Relaxed structures from a DFT study of Sb substituting for Si at the (111) twin boundary in MnP-type NiSi

They can include metastable forms and reference structures, such as a clean host or a free molecule. Learned potentials proposed many of the starting structures, and made any amorphous part.

A periodic cell (Ni120SbSi119), relaxed in r2SCAN with the first 42 atoms held:
240
Lattice="10.3848 6.2326 0 -7.9396 6.2326 0 0 0 25.4229" pbc="T T T"
Ni 0.103 1.314 0
Ni -0.793 5.013 0
Ni 5.316 5.013 0
Ni -1.729 7.547 0
Ni 4.38 7.547 0
Ni 3.484 11.246 0
Si -4.029 7.242 1.133
Si 2.079 7.241 1.133
Si 8.188 7.241 1.133
Ni 2.18 2.553 1.3
Si -0.035 3.245 1.3
Si -2.482 4.264 1.333
Si 3.626 4.264 1.333
Ni 0.349 8.785 1.3
Ni 6.457 8.785 1.3
Si -1.867 9.478 1.3
Si 4.241 9.478 1.3
Si 1.794 10.497 1.333
Ni -4.705 5.041 1.553
Ni 1.403 5.041 1.553
Ni 7.512 5.041 1.553
Si -6.441 6.582 1.653
Si -0.333 6.581 1.653
Si 5.776 6.581 1.653
Si -6.441 6.582 23.769
Si -0.333 6.581 23.769
Si 5.776 6.581 23.769
Ni -4.705 5.041 23.87
Ni 1.403 5.041 23.87
Ni 7.512 5.041 23.87
Ni 2.18 2.553 24.123
Si -0.035 3.245 24.123
Si -2.482 4.264 24.09
Si 3.626 4.264 24.09
Ni 0.349 8.785 24.123
Ni 6.457 8.785 24.123
Si -1.867 9.478 24.123
Si 4.241 9.478 24.123
Si 1.794 10.497 24.09
Si -4.029 7.242 24.29
Si 2.079 7.241 24.29
Si 8.188 7.241 24.29
Ni -2.552 6.249 2.479
Ni 3.555 6.248 2.483
Ni 9.666 6.249 2.479
Ni -1.695 2.526 2.753
Ni -3.529 8.761 2.752
Ni 2.584 8.759 2.754
Si 2.141 2.177 3.5
Si 0.311 8.407 3.497
Si 6.418 8.406 3.498
Ni 0.429 3.695 3.666
Ni -1.4 9.929 3.655
Ni 4.708 9.928 3.664
Si -4.285 5.482 3.804
Si 1.823 5.478 3.804
Si 7.932 5.48 3.801
Si -1.822 4.499 3.874
Si 4.287 4.498 3.883
Si 2.459 10.734 3.876
Ni -6.516 6.243 3.995
Ni -0.408 6.241 3.991
Ni 5.699 6.24 3.996
Si -0.299 1.534 4.238
Si -2.13 7.771 4.232
Si 3.981 7.769 4.242
Ni -4.385 7.481 4.983
Ni 1.729 7.479 4.975
Ni 7.832 7.477 4.981
Ni -3.534 3.739 5.228
Ni 2.571 3.741 5.237
Ni 0.744 9.975 5.223
Si 0.315 3.43 5.948
Si -1.522 9.676 5.933
Si 4.597 9.669 5.948
Ni -1.391 4.963 6.149
Ni 4.713 4.965 6.166
Ni 2.889 11.2 6.157
Si -6.102 6.729 6.307
Si 0.001 6.732 6.292
Si 6.109 6.729 6.305
Si -3.642 5.73 6.381
Si 2.462 5.733 6.39
Si 8.569 5.725 6.382
Ni -0.422 1.258 6.522
Ni -2.256 7.502 6.511
Ni 3.855 7.498 6.53
Si -2.127 2.792 6.733
Si 3.977 2.796 6.745
Si 2.156 9.035 6.725
Ni -0.104 8.743 7.422
Ni 1.72 2.485 7.457
Ni 6.005 8.722 7.451
Ni -5.361 4.98 7.707
Ni 0.737 4.981 7.703
Ni 6.849 4.979 7.709
Si -1.523 4.682 8.425
Si 2.77 10.92 8.443
Si 4.586 4.697 8.451
Ni -3.242 6.221 8.691
Ni 2.863 6.228 8.713
Ni 8.977 6.204 8.695
Si 0.015 1.687 8.8
Si 0.64 7.015 8.814
Si -1.842 8.011 8.766
Si 4.298 7.962 8.812
Si -5.465 6.975 8.891
Si 6.758 6.98 8.876
Ni -2.244 2.528 9.02
Ni 3.859 2.537 9.031
Ni 2.052 8.772 9.002
Si -3.95 4.051 9.196
Si 2.153 4.053 9.194
Si 0.324 10.274 9.197
Ni -0.115 3.635 9.879
Ni 5.987 3.716 9.943
Ni 4.167 9.933 9.942
Ni -1.12 6.293 10.079
Ni -7.198 6.189 10.209
Ni 5.042 6.211 10.194
Si -3.309 5.87 11.042
Si 2.866 5.879 11.037
Si 8.904 5.878 11.049
Ni -5.041 7.4 11.147
Ni 7.159 7.404 11.139
Ni 1.11 7.465 11.051
Si 0.677 1.928 11.366
Si -1.803 2.944 11.401
Si 4.361 2.953 11.409
Ni 2.18 3.619 11.397
Ni -4.007 3.667 11.399
Si -1.154 8.209 11.354
Si 4.941 8.185 11.369
Si 2.507 9.234 11.396
Ni 0.283 9.917 11.406
Si -5.726 5.213 11.576
Si 6.49 5.218 11.58
Sb 0.262 5.2 11.73
Ni -1.022 1.206 12.715
Ni 4.204 4.897 12.709
Ni -2.836 7.421 12.711
Ni 3.244 7.453 12.703
Ni 2.351 11.147 12.712
Ni -2.082 4.836 12.777
Si -5.745 5.213 13.843
Si 6.485 5.202 13.848
Si 4.346 2.958 14.008
Ni -4.026 3.663 14.031
Si 4.935 8.176 14.049
Si 2.499 9.222 14.016
Ni 0.278 9.893 14.019
Si 0.657 1.957 14.057
Si -1.801 2.942 14.054
Ni 2.143 3.651 14.053
Si -1.157 8.177 14.055
Si 0.52 5.258 14.151
Ni -5.064 7.414 14.266
Ni 7.155 7.397 14.295
Si -3.345 5.883 14.399
Si 2.868 5.895 14.374
Si 8.894 5.866 14.37
Ni 1.086 7.438 14.36
Ni -7.213 6.201 15.204
Ni 5.031 6.202 15.23
Ni -1.12 6.214 15.264
Ni -0.141 3.666 15.528
Ni 5.989 3.689 15.478
Ni 4.156 9.926 15.476
Si -3.964 4.036 16.233
Si 0.322 10.27 16.225
Si 2.154 4.044 16.256
Ni -2.25 2.514 16.419
Ni 3.853 2.526 16.383
Ni 2.045 8.762 16.414
Si -5.478 6.971 16.526
Si 0.003 1.695 16.62
Si 0.632 6.996 16.59
Si 6.746 6.971 16.553
Si -1.841 7.966 16.628
Si 4.29 7.958 16.613
Ni -3.252 6.212 16.735
Ni 2.872 6.216 16.73
Ni 8.969 6.2 16.726
Si -1.542 4.675 16.999
Si 4.594 4.681 16.972
Si 2.761 10.916 16.971
Ni -5.373 4.976 17.716
Ni 0.732 4.976 17.73
Ni 6.847 4.969 17.717
Ni 1.71 2.478 17.968
Ni -0.119 8.725 17.98
Ni 5.997 8.714 17.978
Si -2.133 2.787 18.7
Si 3.971 2.788 18.674
Si 2.146 9.028 18.69
Ni -0.429 1.255 18.9
Ni -2.263 7.492 18.904
Ni 3.85 7.495 18.895
Si -3.653 5.724 19.043
Si 2.458 5.732 19.042
Si 8.565 5.723 19.041
Si -6.111 6.723 19.117
Si -0.008 6.729 19.13
Si 6.105 6.72 19.121
Ni -1.398 4.96 19.273
Ni 4.71 4.958 19.257
Ni 2.881 11.195 19.26
Si 0.307 3.425 19.48
Si -1.528 9.663 19.482
Si 4.588 9.665 19.477
Ni -3.541 3.736 20.199
Ni 2.566 3.737 20.185
Ni 0.736 9.969 20.193
Ni -4.391 7.476 20.438
Ni 1.721 7.477 20.444
Ni 7.827 7.471 20.445
Si -0.302 1.532 21.185
Si -2.135 7.766 21.186
Si 3.975 7.767 21.182
Ni -6.519 6.24 21.427
Ni -0.411 6.239 21.431
Ni 5.696 6.237 21.428
Si -1.824 4.497 21.548
Si 4.283 4.496 21.539
Si 2.454 10.73 21.541
Si -4.289 5.479 21.621
Si 1.82 5.477 21.62
Si 7.928 5.475 21.621
Ni 0.428 3.692 21.762
Ni -1.406 9.925 21.762
Ni 4.704 9.925 21.761
Si 2.139 2.173 21.924
Si 0.306 8.406 21.926
Si 6.413 8.403 21.927
Ni -1.697 2.525 22.671
Ni -3.53 8.759 22.669
Ni 2.58 8.758 22.669
Ni -2.553 6.247 22.943
Ni 3.554 6.245 22.94
Ni 9.663 6.246 22.941

A periodic cell (Ni120SbSi119), relaxed in r2SCAN with the first 42 atoms held:
240
Lattice="10.3848 6.2326 0 -7.9396 6.2326 0 0 0 25.4229" pbc="T T T"
Ni 0.103 1.314 0
Ni -0.793 5.013 0
Ni 5.316 5.013 0
Ni -1.729 7.547 0
Ni 4.38 7.547 0
Ni 3.484 11.246 0
Si -4.029 7.242 1.133
Si 2.079 7.241 1.133
Si 8.188 7.241 1.133
Ni 2.18 2.553 1.3
Si -0.035 3.245 1.3
Si -2.482 4.264 1.333
Si 3.626 4.264 1.333
Ni 0.349 8.785 1.3
Ni 6.457 8.785 1.3
Si -1.867 9.478 1.3
Si 4.241 9.478 1.3
Si 1.794 10.497 1.333
Ni -4.705 5.041 1.553
Ni 1.403 5.041 1.553
Ni 7.512 5.041 1.553
Si -6.441 6.582 1.653
Si -0.333 6.581 1.653
Si 5.776 6.581 1.653
Si -6.441 6.582 23.769
Si -0.333 6.581 23.769
Si 5.776 6.581 23.769
Ni -4.705 5.041 23.87
Ni 1.403 5.041 23.87
Ni 7.512 5.041 23.87
Ni 2.18 2.553 24.123
Si -0.035 3.245 24.123
Si -2.482 4.264 24.09
Si 3.626 4.264 24.09
Ni 0.349 8.785 24.123
Ni 6.457 8.785 24.123
Si -1.867 9.478 24.123
Si 4.241 9.478 24.123
Si 1.794 10.497 24.09
Si -4.029 7.242 24.29
Si 2.079 7.241 24.29
Si 8.188 7.241 24.29
Ni -2.555 6.247 2.486
Ni 3.557 6.247 2.481
Ni 9.664 6.245 2.481
Ni -1.694 2.524 2.753
Ni -3.527 8.759 2.755
Ni 2.585 8.756 2.752
Si 2.141 2.17 3.498
Si 0.31 8.409 3.496
Si 6.422 8.404 3.501
Ni 0.432 3.693 3.655
Ni -1.399 9.926 3.665
Ni 4.708 9.923 3.666
Si -4.283 5.471 3.806
Si 1.822 5.482 3.802
Si 7.932 5.476 3.806
Si -1.819 4.496 3.882
Si 4.288 4.498 3.882
Si 2.455 10.724 3.879
Ni -6.517 6.232 3.99
Ni -0.412 6.242 3.991
Ni 5.701 6.239 3.998
Si -0.297 1.528 4.238
Si -2.133 7.768 4.246
Si 3.983 7.767 4.243
Ni -4.387 7.47 4.981
Ni 1.729 7.488 4.972
Ni 7.838 7.475 4.984
Ni -3.529 3.731 5.236
Ni 2.565 3.743 5.23
Ni 0.747 9.968 5.237
Si 0.302 3.426 5.927
Si -1.513 9.671 5.949
Si 4.602 9.655 5.953
Ni -1.402 4.961 6.166
Ni 4.714 4.972 6.165
Ni 2.88 11.175 6.164
Si -6.097 6.668 6.289
Si 6.12 6.728 6.312
Si -0.019 6.764 6.276
Si -3.646 5.719 6.394
Si 8.58 5.727 6.385
Si 2.46 5.754 6.373
Ni -0.424 1.259 6.529
Ni -2.259 7.499 6.536
Ni 3.866 7.497 6.535
Si -2.128 2.786 6.749
Si 3.995 2.804 6.709
Si 2.156 9.019 6.751
Ni 1.723 2.397 7.365
Ni -0.1 8.736 7.455
Ni 6.006 8.713 7.469
Ni 0.68 5.043 7.632
Ni -5.368 4.954 7.72
Ni 6.876 4.976 7.709
Si 4.675 4.717 8.447
Si -1.535 4.681 8.46
Si 2.762 10.928 8.463
Ni -3.225 6.201 8.708
Ni 8.979 6.213 8.714
Ni 2.9 6.267 8.714
Si -0.008 1.732 8.822
Si -1.772 7.943 8.826
Si 4.302 7.982 8.831
Si -5.453 6.947 8.89
Si 0.645 7.002 8.879
Si 6.746 6.965 8.903
Ni 3.989 2.433 8.967
Ni -2.257 2.519 9.03
Ni 2.042 8.772 9.041
Si -3.96 4.043 9.22
Si 0.326 10.281 9.214
Sb 2.119 3.965 9.25
Ni -0.24 3.688 10.04
Ni 5.991 3.69 9.973
Ni 4.147 9.941 9.968
Ni -7.205 6.23 10.223
Ni -1.094 6.208 10.215
Ni 5.008 6.215 10.238
Si -3.323 5.878 11.064
Si 2.805 5.926 11.138
Si 8.893 5.883 11.064
Ni 1.054 7.422 11.146
Ni -5.055 7.424 11.157
Ni 7.138 7.408 11.168
Si 0.645 1.96 11.419
Si 4.325 2.969 11.429
Ni -4.029 3.681 11.428
Si -1.167 8.182 11.395
Si 4.92 8.198 11.397
Si 2.484 9.223 11.424
Ni 0.268 9.907 11.416
Si -1.842 2.959 11.466
Ni 2.087 3.688 11.639
Si -5.749 5.231 11.591
Si 0.338 5.247 11.625
Si 6.479 5.212 11.592
Ni -1.042 1.203 12.742
Ni -1.944 4.912 12.743
Ni -2.863 7.44 12.728
Ni 2.342 11.151 12.726
Ni 4.188 4.915 12.751
Ni 3.241 7.472 12.758
Si -5.74 5.221 13.856
Si 0.385 5.209 13.882
Si 6.476 5.219 13.857
Si -1.789 2.981 14.045
Si 4.32 2.975 14.03
Ni -4.005 3.68 14.027
Si 2.479 9.232 14.04
Ni 0.263 9.906 14.023
Si 0.654 1.969 14.066
Ni 2.111 3.668 14.101
Si -1.176 8.191 14.062
Si 4.937 8.207 14.071
Ni -5.066 7.417 14.285
Ni 1.047 7.42 14.282
Ni 7.153 7.417 14.283
Si -3.329 5.881 14.386
Si 2.783 5.883 14.399
Si 8.886 5.87 14.387
Ni -7.215 6.215 15.214
Ni -1.104 6.212 15.219
Ni 5.003 6.215 15.212
Ni -0.133 3.7 15.5
Ni 5.98 3.7 15.485
Ni 4.148 9.941 15.489
Si -3.965 4.054 16.23
Si 0.313 10.284 16.226
Si 2.145 4.063 16.275
Ni -2.254 2.533 16.401
Ni 3.849 2.538 16.393
Ni 2.024 8.766 16.401
Si -5.481 6.982 16.538
Si 0.631 6.982 16.537
Si 6.738 6.98 16.536
Si -0.003 1.726 16.62
Si -1.839 7.962 16.614
Si 4.276 7.966 16.615
Ni -3.25 6.221 16.729
Ni 2.864 6.227 16.744
Ni 8.968 6.217 16.729
Si -1.529 4.695 16.979
Si 4.588 4.697 16.975
Si 2.751 10.926 16.975
Ni -5.378 4.983 17.717
Ni 0.724 4.988 17.733
Ni 6.841 4.982 17.715
Ni 1.711 2.486 17.98
Ni -0.121 8.723 17.964
Ni 5.992 8.722 17.968
Si -2.135 2.796 18.684
Si 3.972 2.797 18.679
Si 2.14 9.027 18.683
Ni -0.431 1.263 18.9
Ni -2.262 7.498 18.897
Ni 3.849 7.5 18.898
Si -3.655 5.732 19.038
Si 2.455 5.735 19.048
Si 8.562 5.731 19.04
Si -6.115 6.727 19.12
Si -0.008 6.737 19.122
Si 6.104 6.73 19.116
Ni -1.4 4.967 19.263
Ni 4.71 4.966 19.261
Ni 2.877 11.197 19.261
Si 0.303 3.434 19.482
Si -1.525 9.667 19.474
Si 4.585 9.667 19.475
Ni -3.542 3.741 20.19
Ni 2.567 3.741 20.192
Ni 0.734 9.973 20.189
Ni -4.392 7.481 20.438
Ni 1.718 7.482 20.444
Ni 7.825 7.479 20.44
Si -0.304 1.536 21.184
Si -2.135 7.769 21.181
Si 3.974 7.77 21.182
Ni -6.521 6.242 21.427
Ni -0.413 6.243 21.428
Ni 5.696 6.243 21.426
Si -1.824 4.499 21.542
Si 4.284 4.5 21.542
Si 2.452 10.731 21.541
Si -4.29 5.482 21.619
Si 1.818 5.481 21.621
Si 7.926 5.481 21.619
Ni 0.426 3.695 21.763
Ni -1.406 9.929 21.758
Ni 4.703 9.929 21.76
Si 2.136 2.175 21.924
Si 0.304 8.41 21.925
Si 6.413 8.408 21.924
Ni -1.698 2.527 22.67
Ni -3.529 8.76 22.669
Ni 2.579 8.76 22.67
Ni -2.554 6.248 22.94
Ni 3.555 6.248 22.941
Ni 9.663 6.247 22.941

A slab (Ni120SbSi119), relaxed in r2SCAN with the first 42 atoms held:
240
Lattice="10.3848 6.2326 0 -7.9396 6.2326 0 0 0 37.08" pbc="T T F"
Si -6.46 6.604 17.323
Si -0.352 6.603 17.323
Si 5.756 6.603 17.323
Ni -4.723 5.061 17.432
Ni 1.385 5.062 17.432
Ni 7.494 5.061 17.432
Si -2.501 4.282 17.643
Si 3.607 4.282 17.643
Si 1.776 10.515 17.643
Ni 2.162 2.571 17.686
Si -0.055 3.265 17.675
Ni 0.33 8.804 17.686
Ni 6.438 8.804 17.686
Si -1.886 9.498 17.675
Si 4.222 9.498 17.675
Si -4.05 7.264 17.844
Si 2.059 7.263 17.844
Si 8.167 7.263 17.844
Ni 0.085 1.333 18.978
Ni -0.811 5.036 18.977
Ni 5.298 5.035 18.977
Ni -1.746 7.565 18.978
Ni 4.362 7.565 18.978
Ni 3.466 11.268 18.977
Si -4.04 7.27 20.108
Si 2.068 7.269 20.108
Si 8.176 7.269 20.108
Ni 2.168 2.575 20.275
Si -0.048 3.268 20.272
Si -2.494 4.283 20.309
Si 3.614 4.283 20.309
Ni 0.337 8.808 20.275
Ni 6.445 8.808 20.275
Si -1.879 9.5 20.272
Si 4.229 9.5 20.272
Si 1.783 10.516 20.309
Ni -4.713 5.064 20.511
Ni 1.395 5.064 20.511
Ni 7.504 5.064 20.511
Si -6.449 6.605 20.629
Si -0.341 6.605 20.629
Si 5.767 6.605 20.629
Ni -0.963 0.996 6.497
Ni -2.795 7.229 6.497
Ni 3.313 7.229 6.497
Ni -1.705 4.895 6.86
Ni 4.403 4.895 6.859
Ni 2.572 11.129 6.86
Si -5.634 5.25 7.184
Si 0.474 5.25 7.184
Si 6.582 5.251 7.184
Si 0.713 1.93 7.527
Si -1.795 2.799 7.472
Si 4.313 2.799 7.473
Si -1.118 8.162 7.528
Si 4.99 8.162 7.528
Si 2.481 9.032 7.472
Ni -3.955 3.646 7.609
Ni 2.153 3.646 7.609
Ni 0.322 9.879 7.609
Ni -5.078 7.366 7.868
Ni 1.03 7.366 7.867
Ni 7.138 7.366 7.868
Si -3.359 5.814 8.052
Si 2.749 5.814 8.051
Si 8.857 5.814 8.052
Ni -7.156 6.214 8.805
Ni -1.048 6.214 8.805
Ni 5.06 6.214 8.805
Ni -0.144 3.709 8.913
Ni 5.965 3.709 8.913
Ni 4.133 9.942 8.913
Si -4.023 4.024 9.793
Si 2.086 4.024 9.792
Si 0.255 10.257 9.793
Ni -2.26 2.533 9.915
Ni 3.848 2.534 9.915
Ni 2.016 8.766 9.915
Si -0.001 1.755 10.108
Si -5.481 6.987 10.109
Si 0.627 6.987 10.109
Si 6.735 6.986 10.109
Si -1.833 7.987 10.108
Si 4.275 7.988 10.108
Ni -3.242 6.217 10.314
Ni 2.866 6.217 10.314
Ni 8.974 6.217 10.314
Si -1.518 4.67 10.48
Si 4.59 4.67 10.48
Si 2.759 10.903 10.48
Ni -5.395 4.993 11.281
Ni 0.713 4.993 11.281
Ni 6.821 4.993 11.281
Ni 1.688 2.498 11.529
Ni -0.144 8.731 11.528
Ni 5.965 8.731 11.529
Si -2.163 2.812 12.206
Si 3.946 2.812 12.206
Si 2.114 9.045 12.206
Ni -0.447 1.29 12.438
Ni -2.278 7.523 12.439
Ni 3.83 7.523 12.438
Si -3.678 5.757 12.603
Si 2.431 5.757 12.603
Si 8.539 5.757 12.603
Si -6.139 6.746 12.669
Si -0.031 6.746 12.669
Si 6.077 6.746 12.669
Ni -1.43 4.981 12.79
Ni 4.678 4.981 12.79
Ni 2.846 11.214 12.79
Si 0.279 3.451 13.023
Si -1.553 9.683 13.023
Si 4.555 9.684 13.023
Ni -3.562 3.757 13.736
Ni 2.546 3.757 13.736
Ni 0.715 9.989 13.736
Ni -4.412 7.506 13.989
Ni 1.696 7.506 13.989
Ni 7.804 7.506 13.989
Si -0.324 1.556 14.729
Si -2.156 7.789 14.73
Si 3.952 7.789 14.729
Ni -6.545 6.263 14.98
Ni -0.438 6.263 14.98
Ni 5.671 6.263 14.98
Si -1.846 4.518 15.084
Si 4.262 4.518 15.084
Si 2.431 10.75 15.084
Si -4.311 5.503 15.171
Si 1.797 5.503 15.171
Si 7.905 5.503 15.17
Ni 0.403 3.721 15.306
Ni -1.429 9.953 15.306
Ni 4.679 9.953 15.306
Si 2.115 2.2 15.48
Si 0.283 8.433 15.48
Si 6.391 8.432 15.48
Ni -1.718 2.547 16.219
Ni -3.549 8.78 16.219
Ni 2.559 8.78 16.219
Ni -2.574 6.266 16.495
Ni 3.534 6.266 16.494
Ni 9.642 6.266 16.494
Ni 9.656 6.271 21.45
Ni -2.562 6.27 21.452
Ni 3.546 6.272 21.453
Ni -1.708 2.553 21.734
Ni -3.541 8.785 21.735
Ni 2.569 8.784 21.734
Si 2.123 2.201 22.475
Si 0.294 8.435 22.477
Si 6.404 8.434 22.478
Ni 0.414 3.725 22.637
Ni -1.416 9.959 22.634
Ni 4.693 9.952 22.638
Si -4.303 5.508 22.774
Si 1.807 5.508 22.774
Si 7.916 5.512 22.773
Si -1.835 4.524 22.875
Si 4.274 4.527 22.864
Si 2.443 10.755 22.868
Ni -6.537 6.267 22.975
Ni -0.428 6.269 22.979
Ni 5.682 6.269 22.976
Si -0.313 1.562 23.219
Si -2.144 7.795 23.215
Si 3.962 7.79 23.223
Ni -4.401 7.511 23.963
Ni 1.709 7.506 23.96
Ni 7.818 7.513 23.965
Ni -3.555 3.765 24.216
Ni 2.557 3.765 24.204
Ni 0.723 9.999 24.21
Si 0.292 3.46 24.925
Si -1.537 9.689 24.919
Si 4.568 9.683 24.926
Ni -1.424 4.993 25.176
Ni 4.695 4.993 25.159
Ni 2.855 11.221 25.167
Si -3.663 5.766 25.342
Si 8.554 5.767 25.34
Si -6.119 6.741 25.286
Si -0.007 6.747 25.295
Si 6.097 6.752 25.291
Si 2.443 5.756 25.35
Ni -0.425 1.3 25.51
Ni -2.256 7.531 25.504
Ni 3.841 7.521 25.52
Si -2.15 2.823 25.736
Si 3.96 2.825 25.725
Si 2.123 9.05 25.725
Ni 1.711 2.499 26.418
Ni -0.13 8.742 26.429
Ni 5.977 8.735 26.438
Ni -5.368 4.981 26.66
Ni 0.735 4.983 26.667
Ni 6.844 4.994 26.657
Si -1.493 4.687 27.496
Si 4.59 4.704 27.469
Si 2.765 10.916 27.472
Ni -3.217 6.217 27.616
Ni 8.999 6.227 27.617
Ni 2.861 6.221 27.652
Si 0.031 1.747 27.833
Si -1.816 7.983 27.824
Si 4.296 7.961 27.837
Si -5.477 6.96 27.852
Si 0.609 6.959 27.87
Si 6.733 6.96 27.878
Ni -2.248 2.513 28.003
Ni 3.852 2.52 27.99
Ni 2.017 8.74 27.992
Si -3.96 4.058 28.175
Si 2.134 4.052 28.173
Si 0.315 10.305 28.164
Ni 5.998 3.744 28.93
Ni 4.164 9.951 28.94
Ni -0.1 3.713 28.975
Ni -7.184 6.198 29.23
Ni -1.115 6.246 29.229
Ni 5.006 6.208 29.256
Si -3.234 5.871 29.996
Si 2.821 5.853 30.01
Si 8.989 5.91 29.998
Ni -5.068 7.345 30.074
Ni 1.021 7.384 30.077
Ni 7.13 7.375 30.1
Ni -3.924 3.616 30.338
Ni 2.247 3.578 30.321
Si 2.506 9.003 30.339
Ni 0.371 9.881 30.329
Si 0.643 1.956 30.367
Si 4.367 2.744 30.352
Si -1.769 2.793 30.376
Si -1.203 8.245 30.376
Si 4.881 8.207 30.392
Si -5.521 5.21 30.593
Si 6.695 5.226 30.589
Sb 0.363 5.17 31.149
